Relaxed structures from a DFT study of these cases:
- dichlorobis(cyclopentadienyl)hafnium adsorbed on amorphous Ta2O5 with 4.7 OH per nm²
- the reaction HfCp2Cl2 → Hf(C5H5)2Cl* + Cl* (HfCp2Cl2 = dichlorobis(cyclopentadienyl)hafnium) on amorphous Ta2O5 with 4.7 OH per nm²
- the reaction O-H* + HfCp2Cl2 → O-Hf(C5H5)2Cl* + HCl (HfCp2Cl2 = dichlorobis(cyclopentadienyl)hafnium) on amorphous Ta2O5 with 4.7 OH per nm²
- the reaction HfCp2Cl2 → HfC10H10Cl* + Cl* (HfCp2Cl2 = dichlorobis(cyclopentadienyl)hafnium) on amorphous Ta2O5 with 4.7 OH per nm²
- the reaction O-H* + HfCp2Cl2 → O-Hf(C5H5)Cl2* + CpH (HfCp2Cl2 = dichlorobis(cyclopentadienyl)hafnium) on amorphous Ta2O5 with 4.7 OH per nm²

They can include metastable forms and reference structures, such as a clean host or a free molecule. Learned potentials proposed many of the starting structures, and made any amorphous part.

A slab (H12O66Ta24), relaxed in r2SCAN+rVV10 with the first 49 atoms held:
102
Lattice="11.1278 0 0 -0.443 11.4116 0 0 0 32.5" pbc="T T F"
H 3.724 9.519 6
H 2.882 7.387 6.176
O 2.842 9.295 6.318
O 2.924 6.495 6.567
H 0.595 9.244 6.573
H 1.854 0.684 7.546
O 0.745 9.534 7.479
H 6.773 5.905 7.679
O 9.882 7.999 7.74
O 7.698 6.181 7.752
O 4.599 10.292 7.785
O 2.536 0.328 8.125
O 4.84 5.154 8.054
Ta 2.679 9.712 8.248
Ta 3.183 6.081 8.387
O 7.596 0.341 8.471
O 9.711 10.951 8.577
H 5.228 4.592 8.747
O 1.61 5.16 8.701
O 10.525 2.332 8.774
O 10.202 5.142 8.752
Ta 9.133 6.652 8.841
O 3.209 7.957 8.753
Ta 5.841 0.005 9.033
O 1.934 2.64 8.963
Ta 10.502 9.309 9.037
O 4.866 1.625 9.154
Ta 9.224 1.087 9.33
Ta 0.372 3.85 9.551
O 7.918 2.576 9.663
O 1.227 9.526 9.707
Ta 3.028 1.444 9.814
O 8.508 8.423 9.819
O 3.427 10.754 9.916
O -0.254 7.551 10.128
O 3.652 5.792 10.381
O 8.093 5.994 10.474
O 5.946 4.169 10.618
O 5.814 10.594 10.649
Ta 7.89 4.029 10.814
O 9.86 3.814 10.904
O 9.649 0.663 11.041
O 5.704 8.032 10.97
O 10.435 9.963 11.014
O 1.763 1.004 11.234
O 3.557 2.826 11.165
O 1.224 3.877 11.188
Ta 7.494 7.897 11.373
O 2.809 8.551 11.393
Ta 4.336 4.612 11.548
Ta 0.832 8.477 11.512
Ta 4.396 9.506 11.646
Ta 0.222 0.014 12.22
O 1.213 6.718 12.309
O 7.729 9.409 12.458
O 3.732 11.206 12.506
O -0.048 2.04 12.553
O 8.014 3.523 12.59
Ta 1.961 2.697 12.726
O 10.262 8.105 12.738
O 1.007 10.005 12.711
O 5.384 5.532 12.872
Ta 10.05 3.605 12.977
O 2.946 4.573 12.973
O 9.974 5.445 12.985
O 7.717 6.836 13.004
O 4.839 9.008 13.337
O 3.536 2.238 13.703
O 9.692 11.114 13.694
O 1.578 0.861 13.765
O 0.809 3.932 13.852
Ta 1.726 5.877 13.87
Ta 3.415 0.293 14.085
Ta 9.666 7.028 14.083
O 3.077 7.111 14.134
Ta 8.19 10.155 14.159
O 6.688 11.287 14.231
Ta 6.487 5.971 14.323
O 9.411 3.17 14.746
O 0.184 6.648 14.894
O 8.664 8.487 14.966
O 2.848 10.022 15.022
O 6.268 4.303 15.243
O 8.334 5.677 15.153
O 5.654 7.242 15.287
Ta 3.94 8.454 15.253
O 4.78 0.74 15.451
Ta 8.002 3.765 15.84
O 2.356 5.417 15.937
Ta 6.485 0.325 16.042
O 7.326 2.031 16.176
O 5.384 9.688 16.16
O 7.97 10.741 16.169
H 2.72 6.295 16.373
H 1.684 5.058 16.525
H 6.065 9.103 16.514
O 3.255 7.666 16.697
H 8.365 10.291 16.92
O 8.518 4.192 17.606
O 6.355 0.202 17.959
H 8.357 3.649 18.381
H 5.469 10.907 18.433

A slab (C5Cl2H16HfO66Ta24), relaxed in r2SCAN+rVV10 with the first 49 atoms held:
114
Lattice="11.1278 0 0 -0.443 11.4116 0 0 0 32.5" pbc="T T F"
H 3.724 9.519 6
H 2.882 7.387 6.176
O 2.842 9.295 6.318
O 2.924 6.495 6.567
H 0.595 9.244 6.573
H 1.854 0.684 7.546
O 0.745 9.534 7.479
H 6.773 5.905 7.679
O 9.882 7.999 7.74
O 7.698 6.181 7.752
O 4.599 10.292 7.785
O 2.536 0.328 8.125
O 4.84 5.154 8.054
Ta 2.679 9.712 8.248
Ta 3.183 6.081 8.387
O 7.596 0.341 8.471
O 9.711 10.951 8.577
H 5.228 4.592 8.747
O 1.61 5.16 8.701
O 10.525 2.332 8.774
O 10.202 5.142 8.752
Ta 9.133 6.652 8.841
O 3.209 7.957 8.753
Ta 5.841 0.005 9.033
O 1.934 2.64 8.963
Ta 10.502 9.309 9.037
O 4.866 1.625 9.154
Ta 9.224 1.087 9.33
Ta 0.372 3.85 9.551
O 7.918 2.576 9.663
O 1.227 9.526 9.707
Ta 3.028 1.444 9.814
O 8.508 8.423 9.819
O 3.427 10.754 9.916
O -0.254 7.551 10.128
O 3.652 5.792 10.381
O 8.093 5.994 10.474
O 5.946 4.169 10.618
O 5.814 10.594 10.649
Ta 7.89 4.029 10.814
O 9.86 3.814 10.904
O 9.649 0.663 11.041
O 5.704 8.032 10.97
O 10.435 9.963 11.014
O 1.763 1.004 11.234
O 3.557 2.826 11.165
O 1.224 3.877 11.188
Ta 7.494 7.897 11.373
O 2.809 8.551 11.393
Ta 4.317 4.608 11.553
Ta 0.807 8.41 11.56
Ta 4.369 9.516 11.584
Ta -0.197 11.397 12.212
O 1.275 6.777 12.454
O 7.68 9.403 12.483
O 3.792 11.202 12.512
O -0.042 2.024 12.566
O 8.003 3.517 12.588
Ta 1.944 2.727 12.713
O 10.224 8.081 12.726
O 1.012 9.981 12.711
O 2.904 4.627 12.938
O 5.379 5.491 12.886
Ta 10.031 3.592 12.976
O 9.95 5.428 13.013
O 7.697 6.827 13.01
O 4.804 8.971 13.327
O 3.575 2.319 13.687
O 9.733 11.063 13.686
O 1.655 0.879 13.767
O 0.776 3.917 13.829
Ta 3.513 0.408 14.074
Ta 1.726 5.824 14.09
Ta 9.636 7.032 14.108
O 7.302 0.126 14.203
Ta 8.186 10.199 14.167
Ta 6.492 5.916 14.324
O 2.934 7.218 14.527
O 9.402 3.163 14.76
O 0.129 6.62 14.955
O 8.666 8.508 14.969
O 2.947 10.106 15.023
Ta 4.068 8.593 15.122
O 8.338 5.691 15.178
O 6.31 4.27 15.295
O 5.59 7.15 15.262
O 4.902 0.82 15.41
O 2.368 4.979 15.73
O 5.764 9.703 15.737
Ta 8.065 3.796 15.906
H 2.195 4.055 15.926
Ta 6.604 0.382 16.038
O 8.105 10.831 16.172
O 7.416 2.079 16.356
H 6.235 9.169 16.401
H 8.348 10.222 16.877
O 3.842 8.262 17.026
H 4.522 4.896 17.157
O 8.615 4.296 17.65
O 6.275 0.026 17.861
H 2.235 5.842 18.1
C 4.364 5.235 18.171
Cl 7.017 7.968 18.154
H 8.788 3.671 18.359
H 5.527 10.824 18.537
Hf 4.694 7.637 18.607
C 3.141 5.736 18.678
H 6.365 5.012 19.127
C 5.327 5.295 19.212
C 3.352 6.118 20.026
Cl 4.304 9.399 20.143
C 4.702 5.837 20.358
H 2.62 6.561 20.685
H 5.176 6.044 21.306

A slab (H12O66Ta24), relaxed in r2SCAN+rVV10 with the first 49 atoms held:
102
Lattice="11.1278 0 0 -0.443 11.4116 0 0 0 32.5" pbc="T T F"
H 3.724 9.519 6
H 2.882 7.387 6.176
O 2.842 9.295 6.318
O 2.924 6.495 6.567
H 0.595 9.244 6.573
H 1.854 0.684 7.546
O 0.745 9.534 7.479
H 6.773 5.905 7.679
O 9.882 7.999 7.74
O 7.698 6.181 7.752
O 4.599 10.291 7.785
O 2.536 0.328 8.125
O 4.84 5.154 8.054
Ta 2.679 9.712 8.248
Ta 3.183 6.081 8.387
O 7.596 0.341 8.471
O 9.711 10.951 8.577
H 5.228 4.593 8.747
O 1.61 5.16 8.701
O 10.525 2.332 8.774
O 10.202 5.142 8.752
Ta 9.133 6.652 8.841
O 3.209 7.957 8.753
Ta 5.841 0.005 9.033
O 1.934 2.64 8.963
Ta 10.502 9.309 9.037
O 4.866 1.625 9.154
Ta 9.224 1.087 9.33
Ta 0.371 3.85 9.551
O 7.918 2.576 9.663
O 1.227 9.525 9.707
Ta 3.028 1.444 9.814
O 8.508 8.423 9.819
O 3.427 10.754 9.916
O -0.254 7.551 10.129
O 3.652 5.793 10.381
O 8.093 5.995 10.474
O 5.946 4.169 10.618
O 5.814 10.594 10.649
Ta 7.89 4.029 10.814
O 9.86 3.814 10.904
O 9.649 0.663 11.041
O 5.704 8.032 10.97
O 10.435 9.963 11.014
O 1.763 1.004 11.234
O 3.557 2.826 11.165
O 1.224 3.877 11.188
Ta 7.494 7.897 11.373
O 2.809 8.551 11.393
Ta 0.81 8.428 11.545
Ta 4.328 4.613 11.552
Ta 4.378 9.511 11.612
Ta -0.208 11.405 12.218
O 1.215 6.76 12.403
O 7.7 9.41 12.468
O 3.763 11.201 12.512
O -0.041 2.03 12.561
O 8.01 3.507 12.584
Ta 1.954 2.715 12.716
O 10.199 8.101 12.713
O 0.993 9.983 12.725
O 5.373 5.518 12.887
Ta 10.043 3.595 12.972
O 2.921 4.594 12.952
O 9.955 5.433 12.996
O 7.694 6.826 13.001
O 4.823 8.995 13.341
O 3.57 2.278 13.681
O 9.697 11.111 13.692
O 1.624 0.87 13.769
O 0.791 3.924 13.84
Ta 1.747 5.84 14.013
Ta 3.47 0.366 14.081
Ta 9.651 7.023 14.083
O 3.074 7.149 14.209
Ta 8.192 10.159 14.161
Ta 6.486 5.956 14.327
O 6.698 11.303 14.255
O 9.393 3.175 14.746
O 0.148 6.667 14.914
O 8.653 8.492 14.971
O 2.897 10.06 15.01
Ta 3.997 8.527 15.144
O 8.331 5.689 15.166
O 6.289 4.291 15.261
O 5.665 7.248 15.275
O 4.82 0.78 15.466
O 2.329 5.282 15.819
Ta 8.02 3.77 15.874
Ta 6.522 0.347 16.079
O 5.421 9.686 16.127
O 7.995 10.762 16.177
O 7.36 2.039 16.27
H 1.859 4.605 16.312
H 6.098 9.092 16.473
H 2.982 6.873 16.761
O 3.337 7.783 16.761
H 8.414 10.343 16.933
O 8.593 4.242 17.607
H 8.917 5.1 17.889
O 6.329 0.136 17.971
H 5.461 10.822 18.431

A slab (C10ClH21HfO66Ta24), relaxed in r2SCAN+rVV10 with the first 49 atoms held:
123
Lattice="11.1278 0 0 -0.443 11.4116 0 0 0 32.5" pbc="T T F"
H 3.724 9.519 6
H 2.882 7.387 6.176
O 2.842 9.295 6.318
O 2.924 6.495 6.567
H 0.595 9.244 6.573
H 1.854 0.684 7.546
O 0.745 9.534 7.479
H 6.773 5.905 7.679
O 9.882 7.999 7.74
O 7.698 6.181 7.752
O 4.599 10.291 7.785
O 2.536 0.328 8.125
O 4.84 5.154 8.054
Ta 2.679 9.712 8.248
Ta 3.183 6.081 8.387
O 7.596 0.341 8.471
O 9.711 10.951 8.577
H 5.228 4.593 8.747
O 1.61 5.16 8.701
O 10.525 2.332 8.774
O 10.202 5.142 8.752
Ta 9.133 6.652 8.841
O 3.209 7.957 8.753
Ta 5.841 0.005 9.033
O 1.934 2.64 8.963
Ta 10.502 9.309 9.037
O 4.866 1.625 9.154
Ta 9.224 1.087 9.33
Ta 0.371 3.85 9.551
O 7.918 2.576 9.663
O 1.227 9.525 9.707
Ta 3.028 1.444 9.814
O 8.508 8.423 9.819
O 3.427 10.754 9.916
O -0.254 7.551 10.129
O 3.652 5.793 10.381
O 8.093 5.995 10.474
O 5.946 4.169 10.618
O 5.814 10.594 10.649
Ta 7.89 4.029 10.814
O 9.86 3.814 10.904
O 9.649 0.663 11.041
O 5.704 8.032 10.97
O 10.435 9.963 11.014
O 1.763 1.004 11.234
O 3.557 2.826 11.165
O 1.224 3.877 11.188
Ta 7.494 7.897 11.373
O 2.809 8.551 11.393
Ta 0.812 8.425 11.543
Ta 4.328 4.614 11.553
Ta 4.377 9.513 11.612
Ta -0.207 11.402 12.217
O 1.219 6.754 12.397
O 7.7 9.411 12.468
O 3.763 11.209 12.51
O -0.042 2.029 12.558
O 8.011 3.505 12.586
Ta 1.952 2.717 12.713
O 10.199 8.098 12.704
O 0.992 9.981 12.725
O 2.917 4.6 12.946
O 5.368 5.521 12.889
Ta 10.04 3.588 12.977
O 9.964 5.429 12.985
O 7.691 6.825 12.995
O 4.814 9.007 13.348
O 3.564 2.287 13.69
O 9.697 11.11 13.693
O 1.623 0.87 13.768
O 0.794 3.919 13.843
Ta 1.742 5.837 14.015
Ta 3.47 0.372 14.08
Ta 9.648 7.014 14.068
O 3.036 7.179 14.229
Ta 8.193 10.156 14.161
Ta 6.475 5.966 14.335
O 6.696 11.298 14.252
O 9.409 3.173 14.754
O 0.143 6.657 14.918
O 8.658 8.486 14.962
O 2.89 10.074 15.018
O 8.329 5.701 15.142
Ta 3.989 8.538 15.152
O 6.28 4.316 15.284
O 5.658 7.278 15.262
O 4.814 0.79 15.472
O 2.369 5.245 15.795
Ta 8.029 3.788 15.872
Ta 6.521 0.356 16.066
O 7.348 2.037 16.245
H 2.134 4.392 16.168
O 5.394 9.71 16.167
O 7.993 10.748 16.178
H 6.038 9.106 16.558
H 3.043 6.876 16.809
O 3.346 7.8 16.783
H 8.403 10.309 16.928
H 8.374 7.728 17.225
H 10.592 6.254 17.318
O 8.608 4.243 17.559
O 6.367 0.179 17.991
C 8.902 7.449 18.126
C 10.068 6.657 18.172
H 5.449 10.857 18.388
Cl 6.009 5.989 18.575
Hf 8.214 5.288 19.216
H 7.139 2.291 19.256
C 10.398 6.44 19.529
C 8.53 7.761 19.461
H 9.736 2.607 19.831
H 7.665 8.333 19.759
H 0.116 5.875 19.89
C 7.546 2.975 19.989
C 8.92 3.141 20.294
C 9.454 7.144 20.327
C 6.817 3.884 20.779
H 5.749 4.027 20.752
C 9.036 4.15 21.273
H 9.444 7.191 21.405
C 7.732 4.629 21.563
H 9.954 4.502 21.717
H 7.481 5.406 22.269

A slab (C10ClH21HfO66Ta24), relaxed in r2SCAN+rVV10 with the first 49 atoms held:
123
Lattice="11.1278 0 0 -0.443 11.4116 0 0 0 32.5" pbc="T T F"
H 3.724 9.519 6
H 2.882 7.387 6.176
O 2.842 9.295 6.318
O 2.924 6.495 6.567
H 0.595 9.244 6.573
H 1.854 0.684 7.546
O 0.745 9.534 7.479
H 6.773 5.905 7.679
O 9.882 7.999 7.74
O 7.698 6.181 7.752
O 4.599 10.292 7.785
O 2.536 0.328 8.125
O 4.84 5.154 8.054
Ta 2.679 9.712 8.248
Ta 3.183 6.081 8.387
O 7.596 0.341 8.471
O 9.711 10.951 8.577
H 5.228 4.592 8.747
O 1.61 5.16 8.701
O 10.525 2.332 8.774
O 10.202 5.142 8.752
Ta 9.133 6.652 8.841
O 3.209 7.957 8.753
Ta 5.841 0.005 9.033
O 1.934 2.64 8.963
Ta 10.502 9.309 9.037
O 4.866 1.625 9.154
Ta 9.224 1.087 9.33
Ta 0.372 3.85 9.551
O 7.918 2.576 9.663
O 1.227 9.526 9.707
Ta 3.028 1.444 9.814
O 8.508 8.423 9.819
O 3.427 10.754 9.916
O -0.254 7.551 10.129
O 3.652 5.792 10.381
O 8.093 5.994 10.474
O 5.946 4.169 10.618
O 5.814 10.594 10.649
Ta 7.89 4.029 10.814
O 9.86 3.814 10.904
O 9.649 0.663 11.041
O 5.704 8.032 10.97
O 10.435 9.963 11.014
O 1.763 1.004 11.234
O 3.557 2.826 11.165
O 1.224 3.877 11.188
Ta 7.494 7.897 11.373
O 2.809 8.551 11.393
Ta 0.817 8.42 11.541
Ta 4.326 4.609 11.55
Ta 4.376 9.521 11.609
Ta -0.202 11.399 12.217
O 1.23 6.732 12.372
O 7.709 9.408 12.469
O 3.768 11.227 12.506
O -0.047 2.023 12.56
O 8.002 3.51 12.587
Ta 1.943 2.718 12.717
O 10.233 8.088 12.726
O 0.999 9.979 12.718
O 5.379 5.497 12.893
Ta 10.035 3.584 12.979
O 2.92 4.607 12.955
O 9.962 5.429 12.98
O 7.698 6.833 12.996
O 4.822 9.031 13.345
O 3.556 2.313 13.719
O 9.713 11.104 13.7
O 1.636 0.873 13.758
O 0.779 3.924 13.815
Ta 1.734 5.846 14.006
Ta 3.488 0.39 14.082
Ta 9.657 7.002 14.079
O 2.989 7.253 14.19
Ta 8.206 10.154 14.164
Ta 6.481 5.968 14.33
O 6.73 11.325 14.254
O 9.405 3.175 14.757
O 0.161 6.618 14.944
O 8.677 8.475 14.949
O 2.884 10.103 15.026
O 8.329 5.683 15.117
Ta 3.974 8.555 15.137
O 5.62 7.26 15.238
O 6.262 4.334 15.326
O 4.847 0.795 15.465
O 2.427 5.182 15.741
H 3.113 4.509 15.799
Ta 8.018 3.784 15.878
Ta 6.546 0.338 16.078
O 5.406 9.697 16.152
O 7.994 10.692 16.19
O 7.367 2.034 16.273
H 6.035 9.088 16.565
H 2.988 6.887 16.76
O 3.333 7.798 16.77
H 8.277 10.097 16.894
H 0.196 4.953 17.199
H 10.807 7.549 17.443
O 8.576 4.328 17.547
O 6.376 0.154 17.992
C 0.02 5.473 18.129
Cl 7.773 7.625 18.06
C -0.251 6.844 18.257
H 5.555 10.793 18.417
H 5.715 4.856 18.987
Hf 8.79 5.642 19.036
C -0.013 4.894 19.422
H 7.4 2.855 19.569
C 10.699 7.134 19.638
H 0.153 3.853 19.656
C 6.49 4.877 19.739
C 7.376 3.821 20.053
H 10.47 8.103 20.055
C 10.87 5.934 20.357
H 6.325 6.941 20.546
C 6.813 5.98 20.564
C 8.272 4.281 21.04
C 7.919 5.623 21.362
H 10.814 5.82 21.428
H 9.073 3.71 21.485
H 8.4 6.251 22.096
